Relaxed point defects in La3Lu3Se7S2 (P21/m)

Each is one defect in a periodic cell, named by the atoms that it adds and removes. Nearby atoms may have rearranged, and its site needn't be the most stable one. Unless it was free, the lattice is the bulk crystal's, which may come from another functional.

One S vacancy (La12Lu12S7Se28, charge +2), loosely relaxed in r2SCAN:
59
Lattice="0.7785 10.2332 -6.8226 -0.7785 10.2332 6.8226 10.6757 0 6.7069" pbc="T T T"
Se 1.186 10.871 -5.003
La 1.57 7.71 -3.658
Lu 6.311 10.262 -3.193
Se 3.671 9.687 -2.544
Se 1.649 12.824 -1.291
S 7.387 9.351 -1.127
La 5.082 7.667 -0.532
Lu 1.957 10.251 -0.352
Lu 1.955 4.972 -0.333
Lu 1.965 15.388 -0.31
Lu 9.498 10.213 0.271
Se 2.259 7.624 0.474
La 6.338 12.838 0.486
Se 2.335 18 0.59
S 4.174 14.7 1.035
S 4.089 4.087 1.136
S 4.163 10.932 1.056
Se 9.764 7.716 1.362
Se 0.313 10.78 1.842
Se 0.298 4.503 1.872
Se 0.363 14.813 1.899
Se 7.828 10.904 2.346
Se 7.881 4.57 2.352
Se 5.648 7.617 2.371
Se 7.834 14.764 2.379
Se 5.623 18.019 2.433
La 2.469 12.771 2.651
La 0.775 7.66 3.039
La 2.373 2.645 3.06
Lu 5.336 5.064 3.323
Lu 5.325 10.165 3.34
Lu 5.282 15.399 3.321
La 9.878 12.808 3.569
La 8.191 7.615 3.925
La 8.191 17.728 3.901
Se 5.017 12.785 4.156
Se 2.814 5.712 4.32
Se 4.981 2.551 4.377
Se 2.843 16.003 4.406
Se 2.872 9.542 4.481
Se 10.354 9.626 4.827
Se 10.395 15.98 4.85
Se 10.373 5.682 4.865
Se 1 12.729 5.293
S 6.523 5.762 5.597
S 6.519 9.422 5.594
S 6.473 15.935 5.697
Se 8.384 2.543 6.148
Se 8.572 12.838 6.195
La 4.385 7.53 6.285
Lu 0.906 10.191 6.289
Lu 8.718 5.154 7.031
Lu 8.679 10.181 7.01
La 5.775 13.174 6.977
Lu 8.829 15.467 7.092
Se 8.897 7.682 8.144
Se 6.886 11.069 8.973
La 9.106 12.817 10.374
Se 9.433 9.627 11.56

One Se vacancy (La12Lu12S8Se27, charge +2), relaxed in r2SCAN:
59
Lattice="0.7785 10.2332 -6.8226 -0.7785 10.2332 6.8226 10.6757 0 6.7069" pbc="T T T"
Se 1.05 10.902 -5.002
La 1.599 7.631 -3.658
Se 3.628 9.587 -2.47
Se 1.754 12.791 -1.447
S 7.326 9.582 -1.172
La 5.111 7.698 -0.516
Lu 1.934 10.264 -0.367
Lu 1.932 15.319 -0.366
Lu 1.949 5.047 -0.343
Lu 9.511 9.948 0.348
La 6.138 12.794 0.407
Se 2.247 7.661 0.541
Se 2.246 17.92 0.543
S 4.13 4.372 1.094
S 4.122 10.936 1.086
S 4.12 14.648 1.086
Se 9.741 7.574 1.414
Se 0.274 4.449 1.822
Se 0.317 10.854 1.841
Se 0.316 14.729 1.842
Se 7.844 10.988 2.228
Se 7.844 14.599 2.232
Se 7.839 4.437 2.306
Se 5.708 7.674 2.394
Se 5.706 17.908 2.395
La 2.507 2.555 2.802
La 2.508 12.792 2.777
La 0.819 7.714 3.164
Lu 5.353 5.119 3.33
Lu 5.364 10.222 3.346
Lu 5.361 15.359 3.348
La 9.929 12.792 3.584
La 8.187 7.603 3.983
La 8.188 17.977 3.982
Se 5.102 2.558 4.305
Se 5.053 12.789 4.262
Se 2.85 5.76 4.355
Se 2.866 9.596 4.381
Se 2.866 15.987 4.385
Se 10.347 9.599 4.814
Se 10.346 15.983 4.816
Se 10.287 5.608 4.884
Se 0.899 12.79 5.317
S 6.536 9.467 5.601
S 6.535 16.116 5.603
S 6.546 5.764 5.653
Se 8.388 12.791 6.145
La 4.332 7.654 6.306
Lu 1.17 10.3 6.478
Lu 8.705 10.214 6.98
Lu 8.706 15.369 6.981
Lu 8.733 5.398 7.172
La 5.506 12.791 7.204
S 3.353 10.975 7.915
Se 8.963 7.773 8.234
Se 7.06 10.914 9.128
Lu 4.575 10.231 10.153
La 9.215 12.791 10.156
Se 9.509 9.74 11.706

One La vacancy (La11Lu12S8Se28, charge -3), loosely relaxed in r2SCAN:
59
Lattice="0.7785 10.2332 -6.8226 -0.7785 10.2332 6.8226 10.6757 0 6.7069" pbc="T T T"
Se 1.07 10.787 -4.948
La 1.521 7.664 -3.693
Lu 5.988 10.263 -3.47
Se 3.632 9.392 -2.382
Se 1.812 12.795 -1.359
S 7.247 9.51 -1.186
La 5.089 7.487 -0.474
Lu 1.978 10.289 -0.371
Lu 1.979 15.3 -0.361
Lu 2.008 5.009 -0.237
La 6.333 12.792 0.206
Lu 9.501 10.191 0.261
Se 2.239 7.668 0.574
Se 2.234 17.928 0.57
S 4.397 4.656 0.869
S 4.17 10.995 1.066
S 4.173 14.59 1.07
Se 9.651 7.655 1.351
Se 0.3 4.564 1.85
Se 0.31 10.821 1.856
Se 0.304 14.763 1.857
Se 7.839 10.972 2.319
Se 7.838 14.609 2.324
Se 7.824 4.464 2.377
Se 5.678 7.697 2.445
Se 5.678 17.88 2.444
La 2.491 12.793 2.736
La 0.741 7.686 3.129
Lu 5.357 10.277 3.32
Lu 5.36 15.303 3.325
Lu 5.201 5.078 3.355
La 10.153 12.792 3.552
La 8.173 7.595 3.988
La 8.173 17.985 3.985
Se 4.8 2.554 4.161
Se 2.801 9.656 4.315
Se 2.81 15.937 4.297
Se 2.85 5.957 4.444
Se 4.967 12.79 4.359
Se 10.38 5.71 4.89
Se 10.346 9.611 4.868
Se 10.347 15.972 4.87
Se 0.96 12.799 5.34
S 6.462 5.838 5.634
S 6.587 9.51 5.568
S 6.582 16.078 5.57
Se 8.434 2.559 6.114
Se 8.383 12.805 6.108
La 4.312 7.866 6.35
Lu 1.209 10.368 6.608
Lu 8.708 10.241 7.049
Lu 8.71 5.163 7.084
Lu 8.701 15.372 7.055
La 5.541 12.791 7.29
S 3.614 10.696 7.694
Se 8.868 7.71 8.163
Se 7.049 10.887 9.199
La 9.137 12.792 10.385
Se 9.606 9.639 11.711

One Lu vacancy (La12Lu11S8Se28, charge -3), relaxed in r2SCAN:
59
Lattice="0.7785 10.2332 -6.8226 -0.7785 10.2332 6.8226 10.6757 0 6.7069" pbc="T T T"
Se 1.097 10.829 -4.977
La 1.567 7.713 -3.645
Se 3.56 9.632 -2.486
Se 1.768 12.793 -1.456
S 7.328 9.674 -1.057
La 5.186 7.886 -0.694
Lu 1.955 10.255 -0.371
Lu 1.937 15.314 -0.35
Lu 2.007 5.05 -0.286
La 6.362 12.668 0.241
Lu 9.482 10.169 0.273
Se 2.191 17.905 0.546
Se 2.322 7.665 0.574
S 4.116 4.252 1.146
S 4.161 10.932 1.071
S 4.157 14.565 1.066
Se 9.731 7.653 1.395
Se 0.298 14.713 1.828
Se 0.357 4.469 1.879
Se 0.339 10.826 1.855
Se 7.82 4.445 2.309
Se 5.708 7.678 2.323
Se 7.81 14.576 2.26
Se 7.857 10.903 2.414
Se 5.515 17.938 2.5
La 2.505 12.788 2.749
La 2.661 2.255 2.813
La 0.732 7.644 3.129
Lu 5.375 15.361 3.323
Lu 5.305 5.11 3.385
Lu 5.336 10.232 3.359
La 9.942 12.818 3.581
La 8.01 18.22 3.897
La 8.166 7.677 3.956
Se 5.161 2.531 4.198
Se 2.817 9.557 4.301
Se 2.863 5.88 4.443
Se 4.962 12.789 4.383
Se 2.855 16.02 4.398
Se 10.316 15.996 4.828
Se 10.378 5.752 4.88
Se 10.335 9.637 4.858
Se 0.944 12.813 5.312
S 6.52 5.899 5.644
S 6.515 9.532 5.642
S 6.563 16.219 5.564
Se 8.354 12.799 6.135
Se 8.49 2.561 6.161
Lu 1.195 10.298 6.437
La 4.318 7.785 6.459
Lu 8.669 15.414 6.996
Lu 8.738 5.151 7.058
Lu 8.719 10.209 7.085
La 5.487 12.576 7.404
S 3.341 10.795 7.773
Se 8.906 7.67 8.168
Se 7.116 10.837 9.199
La 9.11 12.755 10.352
Se 9.581 9.638 11.687

One interstitial S atom (La12Lu12S9Se28, charge -2), loosely relaxed in r2SCAN:
61
Lattice="0.7785 10.2332 -6.8226 -0.7785 10.2332 6.8226 10.6757 0 6.7069" pbc="T T T"
Se 0.985 10.818 -4.972
La 1.46 7.755 -3.682
Se 3.587 9.581 -2.415
S 7.53 9.187 -1.738
Se 1.775 12.829 -1.461
La 5.246 7.776 -0.42
Lu 1.925 5.156 -0.279
Lu 1.884 10.341 -0.281
Lu 1.913 15.321 -0.283
Lu 9.038 10.146 0.282
Se 2.303 7.734 0.624
S 6.341 10.112 0.597
La 6.183 12.86 0.552
Se 2.201 17.937 0.564
S 4.077 4.358 1.141
S 4.018 14.688 1.157
S 3.719 11.274 1.255
Se 9.542 7.703 1.452
Se 0.287 4.558 1.881
Se 0.165 10.909 1.888
Se 0.212 14.809 1.893
Se 5.63 17.862 2.207
Se 7.746 4.451 2.374
Se 7.804 14.794 2.384
Se 5.512 7.578 2.631
La 2.431 2.451 2.714
Se 8.03 11.109 2.774
La 2.326 12.918 2.939
La 0.738 7.78 3.146
Lu 5.374 10.274 3.106
Lu 5.224 15.414 3.375
Lu 5.263 4.998 3.462
La 9.978 12.977 3.638
La 8.219 17.675 3.69
La 8.103 7.682 4.091
Se 5 12.82 4.218
Se 2.754 9.698 4.342
Se 4.898 2.452 4.372
Se 2.749 5.805 4.398
Se 2.765 16.052 4.409
Se 10.3 5.713 4.869
Se 10.362 9.583 4.918
Se 10.341 15.977 4.922
Se 0.797 12.842 5.502
S 6.45 9.581 5.588
S 6.435 5.83 5.705
S 6.44 16.002 5.656
La 4.255 7.792 6.147
Se 8.248 2.533 6.176
Se 8.398 12.878 6.171
Lu 0.998 10.266 6.462
Lu 8.671 5.119 7.032
Lu 8.647 10.266 7
La 5.503 12.85 7.137
Lu 8.633 15.45 7.099
S 3.316 10.97 7.811
Se 8.974 7.697 8.004
Se 6.956 10.981 9.037
Lu 4.505 10.148 10.041
La 8.994 12.739 10.44
Se 9.448 9.604 11.674

One interstitial Se atom (La12Lu12S8Se29, charge -2), relaxed in r2SCAN:
61
Lattice="0.7785 10.2332 -6.8226 -0.7785 10.2332 6.8226 10.6757 0 6.7069" pbc="T T T"
Se 1.116 10.787 -5.001
La 1.554 7.79 -3.7
Se 3.665 9.56 -2.388
Se 2.266 12.792 -1.902
S 7.291 9.519 -1.195
La 5.112 7.652 -0.496
Lu 1.919 5.196 -0.392
Lu 1.902 10.515 -0.306
Lu 1.903 15.072 -0.309
Se 0.051 12.792 0.235
Lu 9.452 10.148 0.292
La 6.303 12.792 0.3
Se 2.243 7.762 0.509
Se 2.249 17.823 0.51
S 4.206 4.552 0.991
S 4.137 11.024 1.133
S 4.136 14.562 1.132
Se 9.647 7.617 1.334
Se 0.334 4.566 1.822
Se 0.406 10.411 2.153
Se 0.407 15.174 2.151
La 2.562 2.56 2.311
Se 7.876 4.437 2.338
Se 7.813 10.966 2.35
Se 7.815 14.62 2.347
Se 5.68 7.727 2.431
Se 5.681 17.858 2.431
La 2.332 12.792 2.757
La 0.774 7.563 3.127
Lu 5.329 5.169 3.353
Lu 5.345 10.303 3.42
Lu 5.345 15.281 3.419
Lu 5.329 20.416 3.352
La 10.079 12.791 3.803
La 8.186 7.737 3.987
La 8.188 17.847 3.988
Se 5.033 2.559 4.089
Se 2.888 5.792 4.436
Se 2.861 9.512 4.373
Se 4.718 12.792 4.404
Se 2.86 16.074 4.374
Se 10.382 9.684 4.841
Se 10.38 15.897 4.839
Se 10.293 5.778 4.912
Se 0.949 12.792 5.492
S 6.51 5.834 5.629
S 6.554 9.501 5.658
Se 7.875 12.792 5.747
S 6.553 16.084 5.658
Se 8.398 2.559 6.16
La 4.336 7.703 6.327
Lu 1.143 10.154 6.43
Lu 8.673 5.205 7.111
Lu 8.864 10.449 7.064
Lu 8.864 15.134 7.064
La 5.505 12.791 7.316
S 3.426 10.801 7.814
Se 8.87 7.733 8.157
Se 7.1 10.918 9.163
La 9.134 12.797 10.474
Se 9.512 9.578 11.737

One interstitial La atom (La13Lu12S8Se28, charge +3), loosely relaxed in r2SCAN:
61
Lattice="0.7785 10.2332 -6.8226 -0.7785 10.2332 6.8226 10.6757 0 6.7069" pbc="T T T"
Se 1.087 10.762 -4.994
La 0.99 7.931 -3.599
Se 3.629 9.322 -2.491
Se 1.824 12.654 -1.515
S 7.285 9.434 -1.212
Lu 1.942 15.141 -0.524
La 5.23 7.619 -0.283
Lu 2 10.229 -0.252
Lu 1.947 5.104 -0.229
Se 2.04 17.912 -0.138
Lu 9.461 10.24 0.177
La 6.379 12.916 0.34
Se 2.32 7.671 0.634
S 4.215 11.035 1.004
S 4.201 4.311 1.087
S 4.156 14.783 1.194
Se 9.429 7.721 1.363
Se 0.343 10.901 1.843
Se 0.319 4.46 1.874
Se 0.515 15.033 1.911
Se 5.933 17.83 2.173
Se 7.829 10.985 2.271
La 3.222 17.325 2.303
Se 7.868 4.439 2.358
Se 7.943 14.664 2.354
La 2.492 2.522 2.679
Se 5.531 7.636 2.667
La 2.515 12.804 2.796
La 0.779 7.692 3.208
Lu 5.407 10.3 3.263
Lu 5.382 4.967 3.361
Lu 5.379 20.41 3.368
Lu 5.632 15.153 3.549
La 9.918 12.74 3.628
La 8.281 17.921 3.98
La 8.062 7.611 4.122
Se 2.842 9.739 4.227
Se 4.955 2.445 4.29
Se 2.855 5.647 4.264
Se 5.005 12.726 4.387
Se 3.078 15.821 4.652
Se 10.337 15.852 4.813
Se 10.369 5.775 4.875
Se 10.279 9.683 4.901
Se 0.953 12.883 5.352
S 6.541 9.571 5.622
S 6.478 5.731 5.696
S 6.635 16.123 5.696
La 4.371 7.728 5.877
Se 8.409 2.579 6.091
Se 8.461 12.804 6.252
Lu 1.188 10.402 6.371
Lu 8.769 5.145 7.07
Lu 8.706 10.189 7.131
Lu 8.8 15.394 7.102
La 5.589 12.69 7.289
S 3.349 10.804 7.913
Se 8.982 7.664 8.169
Se 7.059 10.849 9.222
La 9.136 12.784 10.39
Se 9.555 9.713 11.629

One interstitial Lu atom (La12Lu13S8Se28, charge +3), relaxed in r2SCAN:
61
Lattice="0.7785 10.2332 -6.8226 -0.7785 10.2332 6.8226 10.6757 0 6.7069" pbc="T T T"
Se 1.124 10.782 -4.966
La 1.557 7.767 -3.626
Se 3.66 9.549 -2.434
Se 1.914 12.793 -1.556
S 7.315 9.469 -1.195
La 5.142 7.63 -0.504
Lu 1.955 5.109 -0.367
Lu 2.1 10.146 -0.325
Lu 2.1 15.434 -0.329
Lu 9.482 10.132 0.207
La 6.318 12.791 0.391
Se 2.292 7.655 0.626
Se 2.289 17.928 0.624
S 4.168 4.443 1.062
S 4.137 11.009 1.107
S 4.138 14.576 1.104
Se 9.752 7.685 1.387
Se 0.341 4.569 1.855
Se 0.294 10.86 1.869
Se 0.294 14.718 1.863
Se 7.813 10.84 2.32
Se 7.812 14.747 2.315
Se 7.841 4.411 2.364
Se 5.703 7.671 2.398
Se 5.696 17.913 2.4
La 2.54 2.56 2.583
La 2.561 12.794 2.954
La 0.777 7.584 3.2
La 9.909 12.793 3.177
Lu 5.317 10.216 3.319
Lu 5.315 15.367 3.319
Lu 5.373 5.128 3.369
Lu 5.369 20.458 3.372
La 8.192 7.713 3.945
La 8.189 17.876 3.945
Se 4.98 2.56 4.275
Se 2.811 9.592 4.325
Se 5.082 12.792 4.304
Se 2.809 15.994 4.326
Se 2.885 5.8 4.386
Se 10.353 5.745 4.838
Se 10.354 9.758 4.949
Se 10.354 15.835 4.941
Se 0.949 12.793 5.464
S 6.536 5.886 5.624
S 6.483 9.522 5.61
S 6.486 16.061 5.609
Se 8.215 12.794 5.921
Se 8.459 2.56 6.344
La 4.361 7.72 6.32
Lu 1.179 10.243 6.456
Lu 10.622 12.786 6.816
Lu 8.703 5.223 7.024
Lu 8.528 10.054 7.082
Lu 8.537 15.531 7.078
La 5.471 12.798 7.248
S 3.391 10.912 7.886
Se 8.973 7.667 8.21
Se 7.059 10.943 9.189
La 9.059 12.792 10.599
Se 9.572 9.61 11.662
